Relaxed structures: Pm-3n Mo3Ga(100) on Pnma TiSi(110)

3 cells of Mo3Ga(100) on 2 of TiSi(110), with [010] along [001]; the film is strained by +1.1% and +0.5% in the plane and −0.2% along its normal. The learned potential PET-MAD placed the film on the substrate, for up to three pairs of terminations. DFT then relaxed up to 6 Å on each side of the interface, with the rest of the substrate held and the rest of the film rigid, and the same atoms of each slab alone.

The interface (15 Ga, 45 Mo, 32 Si and 32 Ti atoms), relaxed in r2SCAN+rVV10:
124
Lattice="4.9881 0 0 0 14.8865 0 0 0 38.4" pbc="T T F"
Si 1.836 0.611 7.134
Si 1.836 8.054 7.134
Ti 4.349 0.014 7.751
Ti 4.349 7.457 7.751
Si 3.133 2.145 8.335
Ti 0.602 2.746 8.252
Si 3.133 9.588 8.335
Ti 0.602 10.189 8.252
Si 0.633 5.261 8.605
Si 0.633 12.705 8.605
Ti 3.092 4.509 9.263
Ti 3.092 11.953 9.263
Ti 1.853 7.362 9.662
Ti 1.853 14.805 9.662
Si 4.268 6.593 10.082
Si 4.268 14.037 10.082
Si 1.816 2.371 10.386
Si 1.816 9.814 10.386
Ti 4.36 1.622 10.76
Ti 4.36 9.065 10.76
Ti 0.645 4.509 11.201
Ti 0.645 11.952 11.201
Si 3.232 3.751 11.668
Si 3.232 11.195 11.668
Si 0.725 6.955 11.934
Si 0.725 14.399 11.934
Ti 3.129 6.202 12.354
Ti 3.129 13.646 12.354
Ti 1.855 1.627 12.806
Ti 1.855 9.07 12.806
Si 4.266 0.879 13.223
Si 4.266 8.322 13.223
Si 1.772 4.101 13.502
Si 1.772 11.544 13.502
Ti 4.349 3.353 13.92
Ti 4.349 10.796 13.92
Ti 0.639 6.225 14.396
Ti 0.626 13.678 14.387
Si 3.227 5.463 14.817
Si 3.204 12.932 14.79
Si 0.705 8.709 15.05
Si 0.732 1.257 15.135
Ti 3.113 7.944 15.482
Ti 3.162 0.505 15.552
Ti 1.887 3.387 16.045
Ti 1.796 10.85 15.952
Si 4.21 10.086 16.315
Si 4.311 2.611 16.495
Si 1.805 5.862 16.64
Si 1.78 13.319 16.634
Ti 4.347 12.565 17.021
Ti 4.38 5.105 17.125
Ti 0.581 7.959 17.447
Ti 0.614 0.457 17.64
Si 3.064 7.373 18.038
Si 3.099 14.642 18.09
Si 0.581 10.377 18.227
Si 0.774 2.918 18.469
Ti 2.929 9.822 18.528
Ti 3.228 2.177 18.854
Ti 1.793 12.555 19.027
Ti 2.079 5.172 19.062
Si 4.732 6.413 19.349
Si 4.255 11.794 19.416
Mo 4.659 8.858 20.141
Mo 4.547 14.145 20.055
Mo 4.494 4.107 20.212
Mo 0.763 1.499 21.157
Ga 2.142 8.928 21.344
Ga 2.031 13.971 21.339
Ga 2.061 3.937 21.423
Mo 3.273 1.521 21.512
Mo 3.314 6.443 21.533
Mo 0.803 11.428 21.465
Mo 3.228 11.44 21.542
Mo 0.894 6.422 21.565
Mo 4.597 8.937 22.645
Mo 4.53 13.915 22.621
Mo 4.562 3.973 22.684
Mo 2.052 0.259 23.848
Ga 4.593 1.494 23.856
Mo 2.067 2.739 23.875
Mo 2.071 5.218 23.911
Ga 4.559 6.463 23.937
Mo 2.069 7.714 23.9
Mo 2.062 10.177 23.879
Ga 4.562 11.437 23.916
Mo 2.049 12.678 23.862
Mo 4.543 3.963 25.113
Mo 4.548 8.952 25.093
Mo 4.534 13.929 25.084
Mo 0.804 1.501 26.339
Mo 3.297 1.501 26.339
Ga 2.051 3.982 26.339
Mo 0.804 6.463 26.339
Mo 3.297 6.463 26.339
Ga 2.051 8.944 26.339
Mo 0.804 11.425 26.339
Mo 3.297 11.425 26.339
Ga 2.051 13.906 26.339
Mo 4.544 3.982 27.583
Mo 4.544 8.944 27.583
Mo 4.544 13.906 27.583
Ga 4.545 1.5 28.69
Ga 4.545 6.462 28.69
Ga 4.545 11.425 28.69
Mo 2.051 0.252 28.792
Mo 2.05 2.75 28.791
Mo 2.051 5.214 28.792
Mo 2.05 7.712 28.791
Mo 2.051 10.176 28.792
Mo 2.05 12.674 28.791
Mo 4.542 3.979 30.121
Mo 4.542 8.941 30.121
Mo 4.542 13.903 30.121
Mo 0.802 1.495 30.968
Mo 3.298 1.501 30.968
Mo 0.802 6.458 30.968
Mo 3.298 6.463 30.968
Mo 0.802 11.42 30.968
Mo 3.298 11.425 30.968
Ga 2.045 3.98 31.315
Ga 2.045 8.942 31.315
Ga 2.045 13.904 31.315

The strained slab of Pm-3n Mo3Ga(100) alone (15 Ga and 45 Mo atoms), relaxed in r2SCAN+rVV10:
60
Lattice="4.9881 0 0 0 14.8865 0 0 0 24" pbc="T T F"
Mo 4.531 3.88 6.535
Mo 4.532 8.848 6.535
Mo 4.532 13.844 6.535
Ga 2.037 3.982 7.433
Ga 2.038 8.944 7.431
Ga 2.038 13.902 7.43
Mo 0.786 1.494 7.662
Mo 3.29 1.494 7.662
Mo 0.789 6.456 7.664
Mo 3.286 6.455 7.664
Mo 0.789 11.42 7.665
Mo 3.286 11.42 7.666
Mo 4.531 3.962 8.821
Mo 4.532 8.926 8.819
Mo 4.532 13.889 8.821
Mo 2.037 0.241 10.027
Mo 2.037 2.73 10.025
Mo 2.037 5.203 10.028
Mo 2.038 7.692 10.024
Mo 2.037 10.166 10.026
Mo 2.038 12.656 10.024
Ga 4.531 1.486 10.071
Ga 4.532 6.449 10.07
Ga 4.532 11.41 10.07
Mo 4.532 3.969 11.302
Mo 4.532 8.931 11.301
Mo 4.532 13.893 11.302
Mo 0.791 1.488 12.504
Mo 3.284 1.488 12.504
Ga 2.038 3.969 12.504
Mo 0.791 6.45 12.504
Mo 3.284 6.45 12.504
Ga 2.038 8.931 12.504
Mo 0.791 11.412 12.504
Mo 3.284 11.412 12.504
Ga 2.038 13.893 12.504
Mo 4.531 3.969 13.747
Mo 4.531 8.931 13.747
Mo 4.531 13.893 13.747
Ga 4.532 1.488 14.854
Ga 4.532 6.45 14.854
Ga 4.532 11.412 14.854
Mo 2.038 0.239 14.956
Mo 2.037 2.737 14.955
Mo 2.038 5.201 14.956
Mo 2.037 7.699 14.955
Mo 2.038 10.163 14.956
Mo 2.037 12.661 14.955
Mo 4.528 3.966 16.286
Mo 4.528 8.928 16.286
Mo 4.528 13.89 16.286
Mo 0.788 1.483 17.132
Mo 3.284 1.488 17.132
Mo 0.788 6.445 17.132
Mo 3.284 6.45 17.132
Mo 0.788 11.407 17.132
Mo 3.284 11.412 17.132
Ga 2.032 3.967 17.48
Ga 2.032 8.929 17.48
Ga 2.032 13.891 17.48

The interface (15 Ga, 45 Mo, 32 Si and 32 Ti atoms), relaxed in r2SCAN+rVV10:
124
Lattice="4.9881 0 0 0 14.8865 0 0 0 38.4" pbc="T T F"
Si 4.44 4.837 7.447
Ti 1.946 5.649 7.376
Si 4.44 12.28 7.447
Ti 1.946 13.092 7.376
Si 1.782 0.674 7.671
Si 1.782 8.117 7.671
Ti 4.365 7.326 8.325
Ti 4.365 14.769 8.325
Ti 0.637 2.788 8.752
Ti 0.637 10.232 8.752
Si 3.182 2.089 8.922
Si 3.182 9.532 8.922
Si 0.682 5.229 9.435
Si 0.682 12.672 9.435
Ti 3.116 4.489 9.809
Ti 3.116 11.932 9.809
Ti 1.85 7.371 10.254
Ti 1.85 14.814 10.254
Si 4.242 6.614 10.717
Si 4.242 14.057 10.717
Si 1.804 2.362 10.95
Si 1.804 9.805 10.95
Ti 4.354 1.622 11.355
Ti 4.354 9.065 11.355
Ti 0.635 4.475 11.862
Ti 0.635 11.918 11.862
Si 3.214 3.738 12.258
Si 3.214 11.181 12.258
Si 0.722 6.939 12.528
Si 0.722 14.382 12.528
Ti 3.133 6.191 12.945
Ti 3.133 13.634 12.945
Ti 1.855 1.627 13.416
Ti 1.855 9.07 13.416
Si 4.246 8.319 13.787
Si 4.272 0.863 13.893
Si 1.8 4.071 14.149
Si 1.754 11.55 14.106
Ti 4.324 10.811 14.493
Ti 4.38 3.319 14.581
Ti 0.667 6.22 14.969
Ti 0.601 13.662 15.051
Si 3.287 5.446 15.42
Si 3.145 12.931 15.413
Si 0.716 8.724 15.543
Si 0.752 1.226 15.766
Ti 3.135 7.91 16.083
Ti 3.16 0.466 16.321
Ti 1.783 10.799 16.541
Ti 1.953 3.375 16.651
Si 4.23 10.043 16.891
Si 4.479 2.652 17.185
Si 1.861 5.88 17.23
Si 1.731 13.196 17.409
Ti 4.28 12.435 17.576
Ti 4.472 5.14 17.722
Ti 0.675 8.034 17.809
Ti 0.533 0.467 18.292
Ti 2.908 1.898 18.912
Si 3.171 7.06 18.922
Ti 2.964 9.595 18.995
Si 0.53 10.439 18.994
Si 3.155 14.312 18.995
Si 2.426 4.454 19.148
Mo 0.414 3.043 19.75
Mo 0.463 12.987 19.898
Mo 0.329 8.04 20.125
Mo 1.694 0.565 21.078
Mo 4.193 0.578 21.104
Mo 4.031 5.539 21.084
Mo 1.532 5.542 21.239
Ga 2.936 12.926 21.179
Ga 2.877 3.032 21.286
Ga 2.848 8.042 21.314
Mo 1.674 10.497 21.326
Mo 4.152 10.502 21.288
Mo 0.364 3.023 22.357
Mo 0.42 12.993 22.405
Mo 0.373 8.011 22.524
Ga 0.399 0.58 23.618
Mo 2.837 4.303 23.64
Ga 0.322 5.506 23.644
Mo 2.894 14.215 23.64
Mo 2.879 1.793 23.654
Mo 2.846 6.766 23.673
Mo 2.877 9.276 23.717
Ga 0.389 10.515 23.713
Mo 2.893 11.752 23.683
Mo 0.379 3.048 24.844
Mo 0.373 8 24.917
Mo 0.389 13.008 24.863
Mo 1.628 0.572 26.116
Mo 4.121 0.572 26.116
Ga 2.874 3.053 26.116
Mo 1.628 5.534 26.116
Mo 4.121 5.534 26.116
Ga 2.874 8.015 26.116
Mo 1.628 10.496 26.116
Mo 4.121 10.496 26.116
Ga 2.874 12.977 26.116
Mo 0.38 3.053 27.359
Mo 0.38 8.015 27.359
Mo 0.38 12.977 27.359
Ga 0.381 0.572 28.466
Ga 0.381 5.534 28.466
Ga 0.381 10.496 28.466
Mo 2.874 1.821 28.567
Mo 2.875 4.285 28.569
Mo 2.874 6.783 28.567
Mo 2.875 9.247 28.569
Mo 2.874 11.745 28.567
Mo 2.875 14.209 28.569
Mo 0.377 3.05 29.898
Mo 0.377 8.012 29.898
Mo 0.377 12.974 29.898
Mo 1.625 0.567 30.744
Mo 4.121 0.572 30.744
Mo 1.625 5.529 30.744
Mo 4.121 5.534 30.744
Mo 1.625 10.491 30.744
Mo 4.121 10.497 30.744
Ga 2.869 3.051 31.092
Ga 2.869 8.013 31.092
Ga 2.869 12.976 31.092

The interface (15 Ga, 45 Mo, 32 Si and 32 Ti atoms), relaxed in r2SCAN+rVV10:
124
Lattice="4.9881 0 0 0 14.8865 0 0 0 38.4" pbc="T T F"
Si 4.44 4.837 7.227
Ti 1.946 5.649 7.156
Si 4.44 12.28 7.227
Ti 1.946 13.092 7.156
Si 1.782 0.674 7.452
Si 1.782 8.117 7.452
Ti 4.365 7.326 8.106
Ti 4.365 14.769 8.106
Ti 0.637 2.788 8.532
Ti 0.637 10.232 8.532
Si 3.182 2.089 8.702
Si 3.182 9.532 8.702
Si 0.682 5.229 9.216
Si 0.682 12.672 9.216
Ti 3.116 4.489 9.589
Ti 3.116 11.932 9.589
Ti 1.85 7.371 10.034
Ti 1.85 14.814 10.034
Si 4.242 6.614 10.497
Si 4.242 14.057 10.497
Si 1.804 2.362 10.731
Si 1.804 9.805 10.731
Ti 4.354 1.622 11.135
Ti 4.354 9.065 11.135
Ti 0.635 4.475 11.642
Ti 0.635 11.918 11.642
Si 3.214 3.738 12.038
Si 3.214 11.181 12.038
Si 0.722 6.939 12.308
Si 0.722 14.382 12.308
Ti 3.133 6.191 12.726
Ti 3.133 13.634 12.726
Ti 1.855 1.627 13.196
Ti 1.855 9.07 13.196
Si 4.27 0.864 13.631
Si 4.265 8.317 13.604
Si 1.797 4.112 13.875
Si 1.772 11.547 13.892
Ti 4.384 3.37 14.23
Ti 4.347 10.803 14.292
Ti 0.644 6.218 14.794
Ti 0.612 13.645 14.82
Si 3.205 5.47 15.221
Si 3.174 12.89 15.263
Si 0.707 8.68 15.45
Si 0.768 1.194 15.465
Ti 3.12 7.925 15.903
Ti 3.154 0.435 15.995
Ti 1.852 3.382 16.289
Ti 1.785 10.817 16.331
Si 4.309 2.663 16.574
Si 4.213 10.086 16.698
Si 1.807 5.763 17.197
Si 1.758 13.21 17.212
Ti 4.341 5.071 17.53
Ti 4.28 12.528 17.634
Ti 0.536 0.492 17.939
Ti 0.663 7.978 17.874
Si 3.292 7.238 18.401
Ti 3.027 2.241 18.525
Si 0.583 3.033 18.562
Si 0.558 10.457 18.58
Si 3.099 14.661 18.69
Ti 2.948 9.805 18.882
Ga 2.194 12.563 20.348
Mo 4.601 1.488 20.499
Mo 4.621 6.376 20.452
Ga 2.13 7.67 20.471
Mo 4.746 8.862 20.524
Mo 4.699 13.848 20.464
Mo 4.477 4.007 20.573
Mo 4.635 11.437 20.596
Ga 2.021 2.838 20.711
Mo 2.175 0.218 21.282
Mo 2.194 10.151 21.547
Mo 2.102 5.275 21.59
Ga 4.62 0.224 22.887
Ga 4.619 5.222 22.93
Mo 0.899 7.689 22.896
Mo 3.401 7.696 22.874
Ga 4.657 10.16 22.932
Mo 0.918 12.651 22.872
Mo 3.396 12.655 22.862
Mo 0.843 2.715 22.963
Mo 3.376 2.709 22.961
Mo 2.126 0.248 24.008
Mo 2.13 5.19 24.054
Mo 2.155 10.185 24.051
Mo 4.632 1.485 25.33
Ga 2.138 2.724 25.33
Mo 4.633 3.965 25.331
Mo 4.632 6.447 25.33
Ga 2.138 7.687 25.33
Mo 4.633 8.927 25.331
Mo 4.632 11.409 25.33
Ga 2.138 12.649 25.33
Mo 4.633 13.889 25.331
Mo 2.141 0.243 26.526
Mo 2.141 5.205 26.526
Mo 2.141 10.167 26.526
Ga 4.636 0.245 27.754
Mo 0.897 2.725 27.8
Mo 3.38 2.726 27.797
Ga 4.636 5.207 27.754
Mo 0.897 7.687 27.8
Mo 3.38 7.688 27.797
Ga 4.636 10.169 27.754
Mo 0.897 12.649 27.8
Mo 3.38 12.65 27.797
Mo 2.141 0.245 29.037
Mo 2.141 5.207 29.037
Mo 2.141 10.169 29.037
Mo 4.636 1.47 30.168
Mo 4.636 3.981 30.166
Mo 4.636 6.432 30.168
Mo 4.636 8.943 30.166
Mo 4.636 11.394 30.168
Mo 4.636 13.906 30.166
Ga 2.14 2.724 30.308
Ga 2.14 7.687 30.308
Ga 2.14 12.649 30.308
Mo 2.134 0.239 31.317
Mo 2.134 5.202 31.317
Mo 2.134 10.164 31.317

The strained slab of Pm-3n Mo3Ga(100) alone (15 Ga and 45 Mo atoms), relaxed in r2SCAN+rVV10:
60
Lattice="4.9881 0 0 0 14.8865 0 0 0 24" pbc="T T F"
Ga 2.109 2.71 6.511
Ga 2.109 7.672 6.511
Ga 2.109 12.635 6.511
Mo 4.603 1.517 6.787
Mo 4.603 3.903 6.787
Mo 4.603 6.479 6.787
Mo 4.603 8.865 6.787
Mo 4.603 11.441 6.787
Mo 4.603 13.827 6.787
Mo 2.11 0.229 7.666
Mo 2.11 5.191 7.666
Mo 2.11 10.153 7.666
Ga 4.603 0.228 9.096
Mo 0.871 2.71 9.055
Mo 3.347 2.71 9.056
Ga 4.603 5.191 9.096
Mo 0.871 7.672 9.055
Mo 3.347 7.672 9.056
Ga 4.603 10.153 9.096
Mo 0.871 12.634 9.055
Mo 3.347 12.634 9.056
Mo 2.109 0.229 10.226
Mo 2.109 5.191 10.226
Mo 2.109 10.153 10.226
Mo 4.602 1.47 11.498
Ga 2.108 2.71 11.499
Mo 4.603 3.95 11.5
Mo 4.602 6.432 11.498
Ga 2.108 7.672 11.499
Mo 4.603 8.912 11.5
Mo 4.602 11.394 11.498
Ga 2.108 12.634 11.499
Mo 4.603 13.874 11.5
Mo 2.111 0.228 12.695
Mo 2.111 5.19 12.695
Mo 2.111 10.152 12.695
Ga 4.606 0.23 13.922
Ga 4.606 5.192 13.922
Ga 4.606 10.154 13.922
Mo 0.868 2.71 13.968
Mo 3.35 2.711 13.965
Mo 0.868 7.673 13.968
Mo 3.35 7.674 13.965
Mo 0.868 12.635 13.968
Mo 3.35 12.636 13.965
Mo 2.111 0.23 15.206
Mo 2.111 5.192 15.206
Mo 2.111 10.155 15.206
Mo 4.606 1.455 16.336
Mo 4.606 3.966 16.335
Mo 4.606 6.417 16.336
Mo 4.606 8.929 16.335
Mo 4.606 11.379 16.336
Mo 4.606 13.891 16.335
Ga 2.11 2.71 16.476
Ga 2.11 7.672 16.476
Ga 2.11 12.634 16.476
Mo 2.104 0.225 17.485
Mo 2.104 5.187 17.485
Mo 2.104 10.149 17.485
